Relaxed crystal structures

Na2ZnTe2 (Ibam), relaxed in PBE:
{"group": "Ibam", "cell": {"a": 7.017, "b": 12.682, "c": 6.688}, "sites": [["Na", "8j", 0.1697, 0.3668, 0], ["Zn", "4a", 0, 0, 0.25], ["Te", "8j", 0.2143, 0.1186, 0]]}

Na2ZnAs (Cmcm), relaxed in PBE:
{"group": "Cmcm", "cell": {"a": 9.011, "b": 7.636, "c": 5.33}, "sites": [["Na", "8g", 0.3247, 0.1491, 0.25], ["Zn", "4a", 0, 0, 0], ["As", "4c", 0, 0.281, 0.25]]}

Na11Zn4As3 (P-6m2), relaxed in PBE:
{"group": "P-6m2", "cell": {"a": 5.13, "c": 20}, "sites": [["Na", "1a", 0, 0, 0], ["As", "1c", "1/3", "2/3", 0], ["Na", "2i", "2/3", "1/3", 0.0769], ["Na", "2h", "1/3", "2/3", 0.1494], ["Na", "2g", 0, 0, 0.2284], ["As", "2i", "2/3", "1/3", 0.2269], ["Na", "2h", "1/3", "2/3", 0.3058], ["Na", "2i", "2/3", "1/3", 0.3713], ["Zn", "1b", 0, 0, 0.5], ["Zn", "3k", 0.4974, 0.5026, 0.5]]}

Na13Zn4As3 (R3m), relaxed in PBE:
{"group": "R3m", "cell": {"a": 5.157, "c": 64.002}, "sites": [["Na", "3a", 0, 0, 0], ["Na", "3a", 0, 0, 0.0479], ["Na", "3a", 0, 0, 0.1405], ["Na", "3a", 0, 0, 0.1882], ["Na", "3a", 0, 0, 0.2883], ["Na", "3a", 0, 0, 0.3556], ["Na", "3a", 0, 0, 0.4275], ["Na", "3a", 0, 0, 0.4971], ["Na", "3a", 0, 0, 0.5532], ["Na", "3a", 0, 0, 0.6426], ["Na", "3a", 0, 0, 0.7367], ["Na", "3a", 0, 0, 0.7852], ["Na", "3a", 0, 0, 0.8816], ["Zn", "3a", 0, 0, 0.242], ["Zn", "9b", 0.1677, 0.8323, 0.5938], ["As", "3a", 0, 0, 0.0944], ["As", "3a", 0, 0, 0.6897], ["As", "3a", 0, 0, 0.8328]]}

Na13Zn4As3 (P-6m2), relaxed in PBE:
{"group": "P-6m2", "cell": {"a": 5.097, "c": 25.088}, "sites": [["Na", "1a", 0, 0, 0], ["As", "1c", "1/3", "2/3", 0], ["Na", "2i", "2/3", "1/3", 0.0616], ["Na", "2h", "1/3", "2/3", 0.1187], ["Na", "2g", 0, 0, 0.1848], ["As", "2i", "2/3", "1/3", 0.182], ["Na", "2h", "1/3", "2/3", 0.2403], ["Na", "2i", "2/3", "1/3", 0.3028], ["Na", "2g", 0, 0, 0.39], ["Zn", "1d", "1/3", "2/3", 0.5], ["Zn", "3k", 0.8323, 0.1677, 0.5]]}

Na13Zn4As3 (R3m), relaxed in PBE:
{"group": "R3m", "cell": {"a": 5.197, "c": 64.831}, "sites": [["Na", "3a", 0, 0, 0.0272], ["Na", "3a", 0, 0, 0.3804], ["Na", "3a", 0, 0, 0.7372], ["Na", "3a", 0, 0, 0.0929], ["Na", "3a", 0, 0, 0.7845], ["Na", "3a", 0, 0, 0.473], ["Na", "3a", 0, 0, 0.1637], ["Na", "3a", 0, 0, 0.5209], ["Na", "3a", 0, 0, 0.8757], ["Na", "3a", 0, 0, 0.2363], ["Na", "3a", 0, 0, 0.9222], ["Na", "3a", 0, 0, 0.6135], ["Na", "3a", 0, 0, 0.9751], ["As", "3a", 0, 0, 0.4261], ["As", "3a", 0, 0, 0.8297], ["As", "3a", 0, 0, 0.5666], ["Zn", "3a", 0, 0, 0.2984], ["Zn", "9b", 0.5017, 0.4983, 0.0014]]}

Na12Zn4As3 (R3m), relaxed in PBE:
{"group": "R3m", "cell": {"a": 5.142, "c": 59.699}, "sites": [["Na", "3a", 0, 0, 0.0298], ["Na", "3a", 0, 0, 0.7182], ["Na", "3a", 0, 0, 0.4098], ["Na", "3a", 0, 0, 0.7704], ["Na", "3a", 0, 0, 0.1283], ["Na", "3a", 0, 0, 0.4872], ["Na", "3a", 0, 0, 0.1801], ["Na", "3a", 0, 0, 0.8702], ["Na", "3a", 0, 0, 0.5617], ["Na", "3a", 0, 0, 0.9214], ["Na", "3a", 0, 0, 0.2839], ["Na", "3a", 0, 0, 0.6212], ["As", "3a", 0, 0, 0.0788], ["As", "3a", 0, 0, 0.8211], ["As", "3a", 0, 0, 0.2319], ["Zn", "3a", 0, 0, 0.9796], ["Zn", "9b", 0.4992, 0.5008, -0.0018]]}

Na13Zn4As3 (P3m1), relaxed in PBE:
{"group": "P3m1", "cell": {"a": 5.114, "c": 22.083}, "sites": [["Na", "1a", 0, 0, 0.0875], ["Na", "1c", "2/3", "1/3", 0.1478], ["Na", "1b", "1/3", "2/3", 0.2157], ["Na", "1c", "2/3", "1/3", 0.2886], ["Na", "1a", 0, 0, 0.355], ["Na", "1b", "1/3", "2/3", 0.4245], ["Na", "1a", 0, 0, 0.4947], ["Na", "1c", "2/3", "1/3", 0.559], ["Na", "1b", "1/3", "2/3", 0.6337], ["Na", "1c", "2/3", "1/3", 0.6972], ["Na", "1a", 0, 0, 0.7686], ["Na", "1b", "1/3", "2/3", 0.8697], ["Na", "1c", "2/3", "1/3", 0.8741], ["As", "1a", 0, 0, 0.2201], ["As", "1c", "2/3", "1/3", 0.4244], ["As", "1a", 0, 0, 0.6309], ["Zn", "1a", 0, 0, 0.9512], ["Zn", "3d", 0.4999, 0.5001, -0.0009]]}

Na7Zn2Te (R3m), relaxed in PBE:
{"group": "R3m", "cell": {"a": 5.239, "c": 76.747}, "sites": [["Na", "3a", 0, 0, 0.0241], ["Na", "3a", 0, 0, 0.3819], ["Na", "3a", 0, 0, 0.7437], ["Na", "3a", 0, 0, 0.1053], ["Na", "3a", 0, 0, 0.4658], ["Na", "3a", 0, 0, 0.8265], ["Na", "3a", 0, 0, 0.1804], ["Na", "3a", 0, 0, 0.5296], ["Na", "3a", 0, 0, 0.8815], ["Na", "3a", 0, 0, 0.2333], ["Na", "3a", 0, 0, 0.5835], ["Na", "3a", 0, 0, 0.9374], ["Na", "3a", 0, 0, 0.2957], ["Na", "3a", 0, 0, 0.6316], ["Te", "3a", 0, 0, 0.064], ["Te", "3a", 0, 0, 0.7853], ["Zn", "3a", 0, 0, 0.9858], ["Zn", "9b", 0.499, 0.501, -0.0003]]}
